Relaxed surfaces of Mn5O8 (C2/m)

Miller indices refer to the conventional cell with roughly a = 10.3 Å, b = 5.7 Å, c = 4.9 Å, beta = 109.4°. A slab's termination, or an adsorbate's site, needn't be the most stable one. Unless it was free, the lattice is the bulk crystal's, which may come from another functional.

A (31-1) slab (40 Mn and 64 O atoms), relaxed in r2SCAN+U:
104
Lattice="7.5249 0 0 -0.2624 12.9789 0 0 0 24.8044" pbc="T T F"
O 7.329 1.967 7.147
O 7.197 8.456 7.147
O 6.712 4.692 7.42
O 6.581 11.181 7.42
O 4.715 1.531 7.515
O 4.584 8.021 7.515
Mn 5.881 3.009 7.599
Mn 5.749 9.498 7.599
O 4.296 4.002 7.732
O 4.164 10.491 7.732
Mn 3.206 2.51 8.081
Mn 5.09 6.032 8.058
Mn 3.074 9 8.081
Mn 4.958 12.522 8.058
O 2.126 0.892 8.438
O 1.995 7.381 8.438
O 1.521 3.411 8.665
Mn 0.487 5.029 8.673
O 1.39 9.901 8.665
Mn 0.356 11.518 8.673
Mn 0.483 1.802 8.781
Mn 0.352 8.291 8.781
O 7.11 0.116 9.15
O 6.978 6.605 9.15
O 6.505 2.831 9.291
O 6.374 9.321 9.291
O 4.089 6.056 9.908
O 3.958 12.545 9.908
O 3.533 2.254 10.169
O 3.402 8.743 10.169
Mn 2.728 0.606 10.268
Mn 2.597 7.095 10.268
O 1.383 5.51 10.355
O 1.252 12 10.355
O 1.068 1.55 10.708
O 0.937 8.039 10.708
Mn 7.519 0.015 11.034
Mn 5.319 2.825 11.015
Mn 2.059 3.564 11.034
Mn 7.387 6.504 11.034
Mn 5.188 9.314 11.015
Mn 1.928 10.053 11.034
O 6.34 4.91 11.285
O 6.209 11.399 11.285
O 5.968 0.912 11.591
O 5.836 7.402 11.591
Mn 4.672 5.902 11.658
Mn 4.541 12.391 11.658
O 3.296 0.384 12.042
O 3.825 4.242 11.958
O 3.164 6.873 12.042
O 3.694 10.731 11.958
O 0.939 3.663 12.762
O 0.278 6.294 12.846
O 0.807 10.153 12.762
O 0.146 12.784 12.846
Mn 6.956 4.634 13.147
Mn 6.824 11.124 13.147
O 5.791 3.134 13.213
O 5.66 9.624 13.213
O 5.288 5.626 13.52
O 5.157 12.116 13.52
Mn 2.175 0.483 13.771
Mn 6.44 1.222 13.789
Mn 4.24 4.032 13.771
Mn 2.044 6.973 13.771
Mn 6.308 7.711 13.789
Mn 4.109 10.522 13.771
O 3.166 2.497 14.097
O 3.035 8.987 14.097
O 2.72 5.026 14.45
O 2.589 11.515 14.45
Mn 1.506 3.441 14.536
Mn 1.374 9.93 14.536
O 0.701 1.793 14.635
O 0.569 8.282 14.635
O 0.014 4.48 14.896
O -0.118 10.97 14.896
O 5.254 1.216 15.514
O 5.122 7.705 15.514
O 4.649 3.931 15.655
O 4.518 10.421 15.655
Mn 3.751 2.245 16.023
Mn 3.62 8.734 16.023
O 2.713 0.636 16.14
Mn 3.616 5.507 16.131
O 2.582 7.125 16.14
Mn 3.485 11.997 16.131
O 2.108 3.155 16.366
O 1.976 9.645 16.366
Mn 1.029 1.537 16.724
Mn 6.538 4.504 16.746
Mn 0.897 8.026 16.724
Mn 6.407 10.994 16.746
O 7.463 0.045 17.073
O 7.332 6.534 17.073
Mn 5.878 1.038 17.205
Mn 5.747 7.527 17.205
O 7.044 2.516 17.289
O 6.913 9.005 17.289
O 4.916 5.844 17.384
O 4.784 12.334 17.384
O 4.43 2.08 17.658
O 4.299 8.57 17.658
